Relaxed crystal structures

Sc5MoN6 (C2/m), relaxed in r2SCAN:
{"group": "C2/m", "cell": {"a": 10.479, "b": 3.145, "c": 8.925, "beta": 115.3}, "sites": [["Mo", "2a", 0, 0, 0], ["Sc", "2c", 0, 0, 0.5], ["Sc", "4i", 0.3316, 0, 0.1646], ["Sc", "4i", 0.3343, 0, 0.6689], ["N", "4i", -0.0009, 0, 0.2469], ["N", "4i", 0.3329, 0, 0.4159], ["N", "4i", 0.3348, 0, 0.9179]]}
